Relaxed structures from a DFT study of these cases:
- a full inhibitor layer of aniline (bound by aniline + OH* → C6H6N* + H2O) on amorphous SiO2 with 4.1 OH per nm²
- an inhibitor layer of aniline (bound by aniline + OH* → C6H6N* + H2O) on amorphous SiO2 with 4.1 OH per nm²

They can include metastable forms and reference structures, such as a clean host or a free molecule. Learned potentials proposed many of the starting structures, and made any amorphous part.

A slab (H12O60Si29), relaxed in r2SCAN+rVV10 with the first 34 atoms held:
101
Lattice="12.0481 0 0 -0.1842 12.0409 0 0 0 30" pbc="T T F"
H 6.495 8.504 6
H 1.397 2.37 6.221
H 5.891 4.253 6.189
H 11.44 11.547 6.235
O 0.269 11.591 6.618
O 0.771 2.226 6.933
O 8.161 3.645 7.092
H 10.633 4.226 7.212
Si 6.606 3.958 7.436
Si 6.571 8.685 7.449
Si 0.771 0.764 7.654
O 7.192 10.182 7.744
H 2.94 4.14 7.884
Si 9.444 3.98 8.027
O 5.941 2.668 8.148
O 7.549 7.546 8.092
O 5.076 8.57 8.086
O 2.237 0.405 8.21
O 6.488 5.182 8.481
O 9.145 0.083 8.704
O 11.695 0.874 8.784
O 9.067 5.368 8.81
O 3.884 10.753 8.875
O 9.703 2.679 8.951
Si 7.654 6.183 8.968
Si 7.948 10.878 9.001
Si 3.326 0.06 9.346
Si 10.2 1.178 9.301
Si 4.285 9.267 9.312
O 8.806 9.659 9.647
O 2.968 8.441 9.835
O 6.863 11.426 10.101
O 5.329 9.28 10.562
O 2.308 11.819 10.685
Si 3.009 4.296 9.331
O 3.007 5.892 9.458
O 4.472 1.164 9.662
Si 5.362 2.518 9.667
O 4.382 3.748 9.987
O 1.804 3.59 10.157
O 7.315 6.428 10.53
Si 2.849 7.019 10.574
O 6.526 2.626 10.811
O 10.334 1.086 10.903
Si 9.2 9.47 11.214
O 1.411 6.786 11.283
O 10.684 10.002 11.491
O 11.731 3.254 11.557
O 4.141 7.025 11.57
Si 1.3 3.313 11.676
O 8.998 7.961 11.714
Si 7.104 11.482 11.703
O 9.042 3.17 11.784
Si 10.453 2.348 11.923
Si 4.962 8.397 11.91
Si 7.606 2.438 12.006
Si 7.655 7.078 11.965
Si 2.014 0.286 12.14
O 7.935 0.86 12.068
O 8.19 10.368 12.106
O 1.962 1.918 12.221
O 0.332 11.8 12.369
O 6.409 7.998 12.495
O 1.688 4.575 12.644
O 5.858 11.287 12.716
Si 1.17 6.124 12.755
O 3.962 9.252 12.845
Si 11.439 10.573 12.798
O 7.937 6.02 13.139
O 11.709 6.17 13.341
O 0.261 9.325 13.329
O 2.76 11.62 13.271
O 10.71 1.801 13.411
O 7.13 2.77 13.529
O 1.971 7.175 13.718
O 10.39 11.213 13.887
Si 3.359 10.265 13.953
Si 1.166 8.449 14.362
H 7.986 10.291 14.408
Si 5.95 11.228 14.362
Si 10.311 0.677 14.497
Si 8.272 6.372 14.711
O 9.695 7.166 14.723
Si 7.379 1.814 14.827
O 6.235 0.69 14.927
O 8.761 0.967 14.859
Si 11.198 6.592 14.86
O 2.272 9.502 14.887
O 7.131 10.224 14.85
O 4.565 10.663 14.937
H 6.999 8.182 15.19
O 7.11 7.245 15.399
O 0.129 7.79 15.409
O 8.559 5.021 15.54
H 7.896 4.349 15.776
O 11.118 0.867 15.879
O 11.301 5.341 15.867
H 11.996 0.499 15.981
H 10.455 4.887 15.996
O 7.235 2.82 16.098
H 7.272 2.449 16.982
